Relaxed point defects in La2MgSeTe3 (Pnma)

Each is one defect in a periodic cell, named by the atoms that it adds and removes. Nearby atoms may have rearranged, and its site needn't be the most stable one. Unless it was free, the lattice is the bulk crystal's, which may come from another functional.

Ca in place of one La atom (CaLa15Mg8Se8Te24, charge +1), loosely relaxed in r2SCAN:
56
Lattice="0 9.1852 -7.4137 0 9.1852 7.4137 15.4464 0 0" pbc="T T T"
Ca 0.124 9.414 -7.048
Se 14.487 6.983 -5.584
Te 10.438 9.036 -5.618
Te 2.723 9.067 -5.481
Se 6.892 6.896 -5.39
Te 6.213 11.512 -5.299
Mg 1.342 6.869 -4.427
La 12.063 6.809 -3.88
La 7.826 9.262 -3.656
La 7.82 4.574 -3.595
La 7.594 13.857 -3.609
La 3.449 11.472 -3.484
Mg 14.121 11.543 -3.04
Te 12.844 4.161 -2.065
Te 9.318 6.927 -2.013
Te 12.835 9.292 -1.965
Se 8.671 11.577 -1.882
Te 12.686 13.64 -1.856
Te 5.154 4.52 -1.774
Te 5.162 9.271 -1.794
Se 0.957 11.668 -1.804
Se 1.159 2.268 -1.703
Te 1.576 6.888 -1.693
Te 4.993 13.736 -1.725
Mg 6.386 2.262 -0.636
Mg 6.382 11.501 -0.638
La 0.049 9.256 -0.173
La 11.144 11.394 -0.174
La 11.15 2.329 -0.084
La 15.444 4.571 -0.14
La 15.259 13.851 0.066
La 4.23 6.901 0.235
La 4.518 16.12 0.419
Mg 8.905 6.957 0.698
Mg 9.133 16.019 0.672
Se 14.325 6.936 1.442
Te 13.866 2.441 1.647
Te 13.935 11.432 1.616
Te 10.082 4.604 1.737
Te 2.582 13.875 1.74
Te 10.373 13.809 1.839
Te 10.371 9.042 1.901
Te 2.562 9.163 1.863
Te 2.505 4.724 1.96
Se 6.667 6.956 1.996
Te 6.273 11.525 2.108
Mg 1.087 6.975 2.765
La 11.994 6.615 3.286
La 7.731 9.193 3.766
La 3.5 11.54 3.887
Mg 14.477 11.288 4.319
Te 9.346 6.912 5.333
Te 13.548 8.738 5.332
Te 0.511 7.287 5.475
Te 5.062 9.232 5.616
Se 8.717 11.433 5.579

Ca in place of one La atom (CaLa15Mg8Se8Te24, atomic moments summing to 0.6 μB), relaxed in r2SCAN:
56
Lattice="0 9.1852 -7.4137 0 9.1852 7.4137 15.4464 0 0" pbc="T T T"
Ca 0.071 9.353 -7.179
Se 14.472 6.953 -5.57
Te 10.344 9.064 -5.61
Te 2.68 9.089 -5.502
Se 6.781 6.871 -5.434
Te 6.21 11.49 -5.329
Mg 1.32 6.897 -4.412
La 12.026 6.856 -3.918
La 7.753 9.211 -3.667
La 7.722 13.79 -3.691
La 7.78 4.56 -3.632
La 3.45 11.482 -3.494
Mg 14.148 11.527 -3.038
Te 12.848 4.367 -1.988
Te 9.272 6.904 -2.038
Te 12.846 9.288 -1.944
Se 8.697 11.511 -1.905
Te 12.727 13.65 -1.878
Se 1.077 2.305 -1.758
Te 5.146 4.5 -1.769
Te 5.131 9.292 -1.775
Se 0.978 11.605 -1.784
Te 5.077 13.745 -1.794
Te 1.584 6.903 -1.674
Mg 6.439 2.26 -0.66
Mg 6.41 11.521 -0.661
La 11.284 2.203 -0.211
La 11.174 11.421 -0.182
La 0.022 4.576 -0.091
La 0.039 9.234 -0.102
La 15.312 13.859 0.047
La 4.252 6.897 0.242
La 4.387 16.112 0.321
Mg 9.002 6.848 0.696
Mg 9.05 16.033 0.678
Se 14.365 6.927 1.55
Te 13.928 11.447 1.63
Te 13.919 2.394 1.651
Te 10.287 4.589 1.754
Te 10.346 9.046 1.837
Te 10.335 13.827 1.818
Te 2.593 13.877 1.793
Te 2.586 9.137 1.885
Te 2.553 4.722 1.953
Se 6.727 6.888 1.956
Te 6.237 11.502 2.087
Mg 1.137 6.95 2.883
La 12.025 6.778 3.413
La 7.734 9.174 3.719
La 3.461 11.522 3.909
Mg 14.303 11.373 4.366
Te 9.291 6.894 5.343
Te 13.125 9.068 5.498
Se 8.741 11.433 5.528
Te 0.82 7.154 5.599
Te 5.085 9.244 5.599

Ca in place of one La atom (CaLa15Mg8Se8Te24, charge +3), relaxed in r2SCAN:
56
Lattice="0 9.1852 -7.4137 0 9.1852 7.4137 15.4464 0 0" pbc="T T T"
Te 10.256 9.258 -5.666
Se 6.727 6.952 -5.516
Te 2.504 9.191 -5.524
Te 6.133 11.688 -5.296
Mg 1.115 7.097 -4.361
La 11.969 7.033 -3.992
La 7.649 9.31 -3.853
La 7.775 4.719 -3.666
Ca 3.468 11.392 -3.607
Mg 13.693 11.603 -3.386
Te 9.186 7.117 -2.108
Te 13.002 13.902 -2.084
Te 12.828 4.617 -2.019
Te 12.997 9.392 -1.955
Se 8.845 11.519 -2.019
Te 5.068 4.538 -1.921
Te 1.602 6.931 -1.677
Te 1.694 15.967 -1.632
Te 5.215 9.484 -1.398
Se 1.527 11.53 -1.402
Mg 6.375 2.407 -0.658
La 11.179 2.331 -0.419
La 11.335 11.715 -0.323
La 0.008 4.603 -0.133
Mg 7.653 10.32 -0.091
Te 3.894 11.824 -0.011
La 0.021 13.82 0.021
La 0.114 9.174 0.064
La 4.199 6.666 0.328
La 4.193 16.288 0.367
Mg 8.915 6.862 0.6
Mg 9.024 16.179 0.642
Te 13.917 2.245 1.381
Te 9.965 9.332 1.516
Te 10.457 4.78 1.633
Te 13.931 11.485 1.571
Se 14.419 6.867 1.684
Se 14.413 16.127 1.669
Te 10.334 13.971 1.759
Te 2.475 4.501 1.933
Se 6.73 6.837 1.994
Te 6.299 11.653 1.964
Te 2.634 13.951 1.981
Te 2.607 8.85 2.076
Mg 1.176 6.674 3.063
La 11.962 7.096 3.29
La 8.033 4.58 3.553
La 7.611 9.19 3.778
La 3.45 11.403 3.801
Mg 14.171 11.604 4.296
Te 9.268 6.93 5.288
Te 12.835 9.338 5.339
Se 8.631 11.527 5.433
Se 1.007 11.5 5.513
Te 5.08 9.333 5.676
La 0.022 9.164 7.193

Ca in place of one La atom (CaLa15Mg8Se8Te24, charge +2, atomic moments summing to 0.6 μB), loosely relaxed in r2SCAN:
56
Lattice="0 9.1852 -7.4137 0 9.1852 7.4137 15.4464 0 0" pbc="T T T"
Te 10.309 9.183 -5.735
Te 2.324 9.397 -5.413
Te 6.144 11.607 -5.343
Mg 1.005 7.228 -4.27
La 11.961 6.989 -3.987
La 7.699 9.244 -3.888
La 7.733 4.707 -3.746
Ca 3.591 11.325 -3.374
Mg 14.406 11.593 -3.135
Te 9.235 7.001 -2.16
Se 8.873 11.508 -2.08
Te 13.113 13.877 -2.08
Te 5.065 4.483 -1.965
Te 13.056 9.387 -2.022
Se 0.987 2.312 -1.867
Te 12.858 4.633 -1.943
Te 1.556 6.907 -1.604
Te 5.419 9.109 -1.595
Se 1.247 11.519 -1.578
Te 1.674 16.076 -1.557
Mg 6.374 2.365 -0.721
La 11.162 2.356 -0.379
La 11.395 11.683 -0.437
Mg 7.618 10.243 -0.225
La 0.036 4.562 -0.003
Te 3.875 11.952 0.015
La 0.086 9.176 0.08
La 0.104 13.843 0.081
La 4.199 6.624 0.285
La 4.088 16.52 0.494
Mg 8.903 6.894 0.556
Mg 9.035 16.128 0.591
Te 9.902 9.37 1.464
Te 13.851 2.287 1.555
Te 10.457 4.827 1.619
Te 13.934 11.514 1.589
Te 10.326 13.913 1.715
Se 14.357 16.14 1.673
Se 14.444 6.873 1.763
Te 6.197 11.671 1.757
Se 6.722 16.116 1.816
Se 6.723 6.793 1.964
Te 2.528 4.47 2.057
Te 2.626 8.804 2.072
Te 2.563 14.25 2.184
Mg 1.223 6.666 3.129
La 12.003 7.032 3.375
La 8.013 4.541 3.505
La 7.555 9.157 3.722
La 3.336 11.481 3.674
Mg 14.166 11.644 4.316
Te 9.222 6.918 5.234
Te 12.778 9.393 5.325
Se 8.628 11.5 5.345
Te 5.01 9.359 5.583
La 15.345 9.217 7.265

Ca in place of one La atom (CaLa31Mg16Se16Te48, charge -1), relaxed in r2SCAN:
112
Lattice="0 -9.1852 -14.8274 0 9.1852 -14.8274 15.4464 -9.1852 0" pbc="T T T"
Mg 1.242 -2.251 -26.638
La 7.727 -4.589 -25.965
Mg 14.181 -6.896 -25.308
Te 9.252 -2.301 -24.317
Te 12.849 -9.097 -24.153
Se 8.725 -6.886 -24.186
Te 12.858 -4.679 -24.171
Te 5.138 -4.672 -24.03
Te 5.143 0.076 -24.02
Se 0.994 2.299 -24.008
Te 1.522 -2.295 -23.879
Mg 6.457 -6.888 -22.917
La 11.2 -6.879 -22.471
La 0.001 0.004 -22.243
La 4.24 -2.298 -22.007
Mg 8.989 -2.296 -21.573
Te 13.927 -6.886 -20.597
Se 14.445 -11.479 -20.474
Te 10.317 -9.268 -20.458
Te 10.328 -4.496 -20.455
Te 2.592 -4.513 -20.322
Se 6.721 -2.293 -20.303
Te 2.591 -0.082 -20.31
Te 6.198 -6.892 -20.176
Mg 1.267 -2.302 -19.202
La 11.972 -11.49 -18.759
La 11.987 -2.251 -18.745
La 7.722 -9.181 -18.537
La 7.728 -4.595 -18.547
La 7.721 0.007 -18.532
La 3.443 -6.9 -18.278
La 3.463 2.31 -18.281
Mg 14.18 -6.876 -17.851
Te 9.245 -11.476 -16.893
Te 9.231 -2.294 -16.895
Te 12.873 -13.869 -16.753
Te 12.853 -9.097 -16.754
Se 8.729 -6.887 -16.772
Te 12.831 -4.673 -16.76
Se 8.731 2.294 -16.766
Te 12.885 0.063 -16.738
Te 5.141 -9.101 -16.619
Se 1.013 -6.894 -16.609
Te 5.136 -4.674 -16.619
Te 5.127 0.086 -16.613
Se 0.996 2.314 -16.579
Te 5.13 4.516 -16.604
Te 1.515 -2.302 -16.461
Te 1.503 6.93 -16.452
Mg 6.457 -6.889 -15.507
Mg 6.458 2.3 -15.507
La 11.205 -6.883 -15.055
La 11.258 2.257 -15.068
La 0.027 -4.666 -14.827
La 15.418 -4.512 -14.822
La -0.001 0.002 -14.828
La 4.187 -11.443 -14.589
La 4.237 -2.301 -14.602
Mg 8.986 -2.295 -14.15
Mg 8.987 -11.486 -14.149
Te 13.944 -16.118 -13.208
Te 13.928 -6.881 -13.195
Te 10.315 -13.702 -13.052
Se 14.448 -11.494 -13.075
Te 10.316 -9.27 -13.043
Te 10.307 -4.51 -13.037
Se 14.43 -2.283 -13.049
Te 10.302 -0.083 -13.039
Se 6.714 -11.48 -12.892
Te 2.559 -9.245 -12.924
Te 2.613 -4.509 -12.894
Se 6.714 -2.297 -12.885
Te 2.591 -0.086 -12.902
Te 2.572 4.688 -12.899
Te 6.214 -6.891 -12.762
Te 6.199 2.293 -12.763
Mg 1.263 -2.306 -11.803
La 11.98 -11.493 -11.375
La 12.001 -2.285 -11.38
La 7.723 -9.193 -11.126
La 7.715 -4.589 -11.11
La 7.721 -0.002 -11.119
La 3.458 -6.935 -10.915
La 3.471 2.308 -10.897
Mg 14.175 -6.881 -10.454
Te 9.246 -2.292 -9.481
Se 8.722 -6.891 -9.354
Te 12.854 -9.102 -9.345
Te 12.851 -4.67 -9.335
Te 5.116 -4.69 -9.202
Te 5.126 0.086 -9.198
Se 0.998 2.297 -9.182
Te 1.518 -2.296 -9.059
Mg 6.454 -6.889 -8.083
La 11.202 -6.885 -7.65
La 15.444 -9.186 -7.412
La 0 -4.591 -7.416
La -0.001 4.595 -7.415
La 4.249 -2.306 -7.186
Mg 8.988 -2.295 -6.74
Te 13.921 -6.886 -5.78
Se 14.451 -11.482 -5.65
Te 10.301 -9.26 -5.638
Te 10.307 -4.512 -5.626
Te 2.588 -4.508 -5.49
Se 6.721 -2.299 -5.47
Te 2.597 -0.088 -5.505
Te 6.192 -6.884 -5.339
Mg 1.265 -2.29 -4.352
La 7.718 -4.595 -3.691
Mg 14.199 -6.927 -3.021
Ca 0.003 0.003 -0.008
